Relaxed crystal structures

K2Si2O5 (Cc), relaxed in r2SCAN:
{"group": "Cc", "cell": {"a": 16.442, "b": 11.26, "c": 9.958, "beta": 116.19}, "sites": [["K", "4a", 0, 0.0148, 0], ["K", "4a", 0.0217, 0.2369, 0.7625], ["K", "4a", 0.0607, 0.4769, 0.9446], ["K", "4a", 0.1586, 0.2238, 0.6014], ["K", "4a", 0.3101, 0.2323, -0.003], ["K", "4a", 0.3627, 0.2414, 0.4086], ["Si", "4a", 0.1046, 0.2709, 0.2159], ["Si", "4a", 0.2004, 0.0263, 0.3543], ["Si", "4a", 0.2203, 0.4842, 0.8028], ["Si", "4a", 0.3282, 0.0174, 0.7003], ["Si", "4a", 0.3415, 0.4824, 0.6436], ["Si", "4a", 0.4458, 0.2524, 0.8028], ["O", "4a", 0.0405, 0.2977, 0.3026], ["O", "4a", 0.0468, 0.2431, 0.0456], ["O", "4a", 0.1196, 0.0585, 0.7628], ["O", "4a", 0.1608, 0.3811, 0.8188], ["O", "4a", 0.1661, 0.3908, 0.2406], ["O", "4a", 0.179, 0.1699, 0.32], ["O", "4a", 0.237, 0.0148, 0.5374], ["O", "4a", 0.2554, 0.4412, 0.6772], ["O", "4a", 0.2905, 0.0049, 0.8283], ["O", "4a", 0.3085, 0.4819, 0.4608], ["O", "4a", 0.3648, 0.1555, 0.712], ["O", "4a", 0.3818, 0.396, 0.2206], ["O", "4a", 0.4, 0.0822, 0.2241], ["O", "4a", 0.4152, 0.3716, 0.6956], ["O", "4a", 0.4637, 0.2758, 0.9688]]}

K4LiNb3O10 (P63mc), relaxed in r2SCAN:
{"group": "P6_3mc", "cell": {"a": 5.823, "c": 19.754}, "sites": [["K", "2b", "1/3", "2/3", 0.995], ["K", "2a", 0, 0, 0.1035], ["K", "2b", "1/3", "2/3", 0.7241], ["K", "2b", "1/3", "2/3", 0.3709], ["Li", "2a", 0, 0, 0.4617], ["Nb", "2b", "1/3", "2/3", 0.5438], ["Nb", "2b", "1/3", "2/3", 0.1661], ["Nb", "2a", 0, 0, 0.2751], ["O", "6c", 0.826, 0.174, -0.0009], ["O", "6c", 0.496, 0.504, 0.1219], ["O", "6c", 0.1735, 0.8265, 0.2436], ["O", "2a", 0, 0, 0.3664]]}

K2AlNbO5 (P63/mmc), relaxed in r2SCAN:
{"group": "P6_3/mmc", "cell": {"a": 5.641, "c": 18.811}, "sites": [["K", "2a", 0, 0, 0], ["K", "2c", "1/3", "2/3", 0.25], ["K", "4f", "1/3", "2/3", 0.6197], ["Al", "4e", 0, 0, 0.1585], ["Nb", "4f", "1/3", "2/3", 0.0631], ["O", "2b", 0, 0, 0.25], ["O", "6g", 0.5, 0, 0], ["O", "12k", 0.168, 0.336, 0.1242]]}

K4LiNb3O10 (Cm), relaxed in r2SCAN:
{"group": "Cm", "cell": {"a": 7.935, "b": 11.69, "c": 6.923, "beta": 125.04}, "sites": [["K", "2a", 0.5223, 0, 0.5086], ["K", "2a", 0, 0, 0.5], ["K", "4b", 0.2646, 0.2518, 0.0116], ["Li", "2a", 1.0055, 0, 0.9579], ["Nb", "4b", 0.2741, 0.2696, 0.5312], ["Nb", "2a", 0.4904, 0, -0.0323], ["O", "4b", 0.3919, 0.371, 0.765], ["O", "2a", 0.2937, 0, 0.0407], ["O", "2a", 0.7565, 0, 0.0375], ["O", "4b", 0.3665, 0.1198, 0.7207], ["O", "4b", 0.1336, 0.3571, 0.2522], ["O", "4b", 0.5069, 0.2492, 0.4987]]}

K5Nb3O10 (R3m), relaxed in r2SCAN:
{"group": "R3m", "cell": {"a": 5.912, "c": 29.366}, "sites": [["K", "3a", 0, 0, 0.3367], ["K", "3a", 0, 0, 0.0678], ["K", "3a", 0, 0, 0.8187], ["K", "3a", 0, 0, 0.5838], ["K", "3a", 0, 0, 0.9462], ["Nb", "3a", 0, 0, 0.6995], ["Nb", "3a", 0, 0, 0.4488], ["Nb", "3a", 0, 0, 0.1877], ["O", "3a", 0, 0, 0.2492], ["O", "9b", 0.8219, 0.1781, 0.0025], ["O", "9b", 0.494, 0.506, 0.0863], ["O", "9b", 0.1731, 0.8269, 0.1683]]}

K2GaNbO5 (P63/mmc), relaxed in r2SCAN:
{"group": "P6_3/mmc", "cell": {"a": 5.709, "c": 19.184}, "sites": [["K", "2a", 0, 0, 0], ["K", "2c", "1/3", "2/3", 0.25], ["K", "4f", "1/3", "2/3", 0.617], ["Ga", "4e", 0, 0, 0.1567], ["Nb", "4f", "1/3", "2/3", 0.0611], ["O", "2b", 0, 0, 0.25], ["O", "6g", 0.5, 0, 0], ["O", "12k", 0.1722, 0.3444, 0.1216]]}

K4NaNb3O10 (Cm), relaxed in r2SCAN:
{"group": "Cm", "cell": {"a": 7.915, "b": 12.623, "c": 7.285, "beta": 123.2}, "sites": [["K", "2a", 0.5223, 0, 0.5086], ["K", "2a", -0.0754, 0, 0.4588], ["K", "4b", 0.2482, 0.2427, 0.0198], ["Na", "2a", -0.0179, 0, -0.019], ["Nb", "4b", 0.2632, 0.2632, 0.5505], ["Nb", "2a", 0.4241, 0, 0.8994], ["O", "4b", 0.3763, 0.3745, 0.7361], ["O", "2a", 0.324, 0, 0.0733], ["O", "2a", 0.6974, 0, 0.0248], ["O", "4b", 0.3101, 0.1151, 0.6997], ["O", "4b", 0.1286, 0.3078, 0.2677], ["O", "4b", 0.5122, 0.2312, 0.5562]]}

K4LiNb3O10 (Cm), relaxed in r2SCAN:
{"group": "Cm", "cell": {"a": 7.909, "b": 12.461, "c": 7.297, "beta": 123.31}, "sites": [["K", "2a", 0.5223, 0, 0.5086], ["K", "2a", -0.0723, 0, 0.4413], ["K", "4b", 0.2646, 0.2541, 0.037], ["Li", "2a", 0.0219, 0, -0.0799], ["Nb", "4b", 0.2777, 0.2668, 0.5647], ["Nb", "2a", 0.4178, 0, 0.8989], ["O", "4b", 0.3946, 0.3773, 0.7584], ["O", "2a", 0.3104, 0, 0.0675], ["O", "2a", 0.688, 0, 0.0245], ["O", "4b", 0.308, 0.1165, 0.7], ["O", "4b", 0.141, 0.3174, 0.2861], ["O", "4b", 0.5202, 0.2291, 0.5666]]}

K4LiTa3O10 (P63mc), relaxed in r2SCAN:
{"group": "P6_3mc", "cell": {"a": 5.805, "c": 19.739}, "sites": [["K", "2b", "1/3", "2/3", 0.995], ["K", "2a", 0, 0, 0.1024], ["K", "2b", "1/3", "2/3", 0.725], ["K", "2b", "1/3", "2/3", 0.3769], ["Li", "2a", 0, 0, 0.4623], ["Ta", "2b", "1/3", "2/3", 0.546], ["Ta", "2b", "1/3", "2/3", 0.1673], ["Ta", "2a", 0, 0, 0.2746], ["O", "6c", 0.8258, 0.1742, 0.9997], ["O", "6c", 0.497, 0.503, 0.1224], ["O", "6c", 0.1742, 0.8258, 0.2431], ["O", "2a", 0, 0, 0.366]]}
